Relaxed point defects in HfTa2C2 (P-3m1)

Each is one defect in a periodic cell, named by the atoms that it adds and removes. Nearby atoms may have rearranged, and its site needn't be the most stable one. Unless it was free, the lattice is the bulk crystal's, which may come from another functional.

Cu in place of one Hf atom (C24CuHf11Ta24), relaxed in r2SCAN:
60
Lattice="6.3628 0 -7.6317 -3.1814 5.5104 -7.6317 3.1814 5.5104 7.6317" pbc="T T T"
Ta 1.586 4.598 -10.163
Ta 4.776 4.585 -10.163
Ta 3.192 7.354 -10.163
C 3.185 3.675 -9.039
C 1.593 6.431 -9.039
C 4.776 6.431 -9.039
Hf 4.788 2.728 -7.63
Hf 1.594 2.757 -7.63
Hf -0.025 5.515 -7.63
Hf 3.185 5.512 -7.623
Cu -3.118 5.552 -7.617
Hf 4.795 8.295 -7.63
C 3.202 1.826 -6.231
C 6.363 1.873 -6.17
C -1.556 4.579 -6.169
C 1.594 4.596 -6.235
C 4.774 4.592 -6.235
C -0.016 7.341 -6.23
C 3.187 7.347 -6.235
C 6.368 7.37 -6.231
C 4.741 10.081 -6.165
Ta 4.804 0.896 -5.12
Ta 0.039 3.667 -5.082
Ta 3.188 3.668 -5.092
Ta 6.356 3.711 -5.082
Ta -1.622 6.417 -5.119
Ta 1.587 6.432 -5.092
Ta 4.781 6.436 -5.092
Ta 3.156 9.157 -5.081
Ta 6.371 9.223 -5.121
Ta -0.003 1.801 -2.509
Ta 3.21 1.865 -2.546
Ta 1.589 4.587 -2.537
Ta 4.783 4.592 -2.537
Ta 7.992 4.608 -2.508
Ta 0.014 7.311 -2.548
Ta 3.182 7.356 -2.537
Ta 6.328 7.359 -2.548
Ta 1.564 10.127 -2.509
C 1.622 0.939 -1.458
C 7.921 6.448 -1.464
C 0.005 9.146 -1.464
C 0.001 3.654 -1.399
C 3.183 3.677 -1.394
C 6.386 3.684 -1.399
C 1.597 6.431 -1.394
C 4.775 6.428 -1.394
C 3.167 9.198 -1.399
Hf 1.577 2.734 0
Hf 4.776 2.757 0.001
Hf 0.003 5.512 0.001
Hf 3.185 5.512 -0.006
Hf 6.399 5.509 0.001
Hf 1.581 8.296 0
C 1.593 4.593 1.41
C 4.777 4.594 1.41
C 3.185 7.35 1.41
Ta 3.178 3.671 2.534
Ta 1.593 6.44 2.534
Ta 4.783 6.427 2.534

Cu in place of one Ta atom (C24CuHf12Ta23), relaxed in r2SCAN:
60
Lattice="6.3628 0 -7.6317 -3.1814 5.5104 -7.6317 3.1814 5.5104 7.6317" pbc="T T T"
Hf 3.172 5.511 -15.248
Ta 1.587 4.61 -10.172
Ta 4.783 4.607 -10.172
Cu 3.181 7.347 -10.199
C 1.565 6.413 -9.074
C 4.799 6.415 -9.074
C 3.185 3.69 -9.045
Hf 3.185 5.528 -7.663
Hf 1.604 8.254 -7.663
Hf 4.755 8.26 -7.663
Hf 1.592 2.763 -7.631
Hf 4.777 2.763 -7.616
Hf -0.013 5.503 -7.617
C 3.181 7.347 -6.276
C 3.182 1.829 -6.227
C 6.363 1.837 -6.158
C -1.584 4.597 -6.227
C 1.599 4.594 -6.231
C 4.782 4.603 -6.228
C 0.005 7.333 -6.228
C 6.357 7.353 -6.231
C 4.757 10.105 -6.228
Ta 4.761 0.917 -5.057
Ta 0.007 3.668 -5.086
Ta 3.196 3.67 -5.089
Ta 6.367 3.684 -5.057
Ta -1.584 6.42 -5.057
Ta 1.605 6.425 -5.098
Ta 4.768 6.443 -5.098
Ta 3.171 9.173 -5.098
Ta 6.359 9.199 -5.089
Ta 0 1.837 -2.529
Ta 3.189 1.82 -2.54
Ta 1.591 4.587 -2.536
Ta 4.79 4.586 -2.54
Ta 7.935 4.594 -2.54
Ta -0.014 7.335 -2.54
Ta 3.181 7.347 -2.548
Ta 6.367 7.35 -2.536
Ta 1.586 10.105 -2.536
C 1.586 0.913 -1.391
C 0.007 3.673 -1.391
C 3.194 3.662 -1.413
C 6.362 3.704 -1.442
C 1.594 6.424 -1.408
C 4.775 6.435 -1.408
C 7.951 6.435 -1.391
C -0.016 9.179 -1.413
C 3.175 9.183 -1.408
Hf 1.595 2.747 0.016
Hf 0.013 5.503 0.015
Hf 3.187 5.505 0
Hf 6.363 5.525 0.015
Hf 1.583 8.263 0
C 1.583 4.595 1.405
C 4.77 4.584 1.401
C 3.181 7.347 1.405
Ta 3.171 3.663 2.542
Ta 1.592 6.437 2.546
Ta 4.764 6.426 2.546

Cu in place of one C atom (C23CuHf12Ta24), relaxed in r2SCAN:
60
Lattice="6.3628 0 -7.6317 -3.1814 5.5104 -7.6317 3.1814 5.5104 7.6317" pbc="T T T"
Ta 1.617 4.584 -10.165
Ta 4.764 4.586 -10.168
Ta 3.181 7.347 -10.23
C 3.198 3.64 -9.034
C 1.607 6.435 -9.041
C 4.759 6.44 -9.041
Hf 4.743 2.762 -7.654
Hf 0.018 5.506 -7.655
Hf 3.192 5.513 -7.651
Hf 4.764 8.274 -7.651
C 1.627 4.568 -6.259
C 3.181 7.347 -6.278
C 6.365 7.39 -6.259
C 3.139 1.829 -6.248
C -1.562 4.559 -6.248
C 4.754 4.628 -6.246
C 0.04 7.345 -6.246
C 4.751 10.069 -6.246
Cu 6.363 1.837 -5.681
Ta 0.053 3.642 -5.112
Ta 3.203 3.659 -5.113
Ta 1.641 6.401 -5.118
Ta 4.771 6.487 -5.118
Ta 3.132 9.154 -5.118
Ta 6.365 9.21 -5.113
Ta 4.442 0.729 -4.94
Ta 6.364 4.054 -4.94
Ta -1.262 6.238 -4.94
Ta 1.549 4.604 -2.582
Ta 3.181 7.347 -2.573
Ta 6.373 7.305 -2.582
Ta 1.622 10.133 -2.582
Ta 0 1.837 -2.536
Ta 3.18 1.847 -2.536
Ta 4.753 4.573 -2.533
Ta 7.963 4.588 -2.536
Ta -0.006 7.373 -2.533
C 1.594 0.926 -1.378
C -0.008 3.673 -1.378
C 3.144 3.676 -1.402
C 6.36 3.657 -1.409
C 1.585 6.437 -1.439
C 4.768 6.42 -1.439
C 7.959 6.422 -1.378
C 0.021 9.215 -1.402
C 3.191 9.185 -1.439
Hf 4.769 2.744 -0.019
Hf 1.611 2.777 -0.022
Hf -0.005 5.528 -0.023
Hf 3.163 5.515 -0.027
Hf 6.35 5.497 -0.023
Hf 4.777 8.247 -0.027
Hf 1.604 8.279 -0.027
Hf 0.009 10.993 -0.022
C 1.605 4.633 1.384
C 4.734 4.573 1.373
C 3.181 7.347 1.355
Ta 3.158 3.662 2.519
Ta 4.719 6.399 2.52
Ta 1.591 6.49 2.52
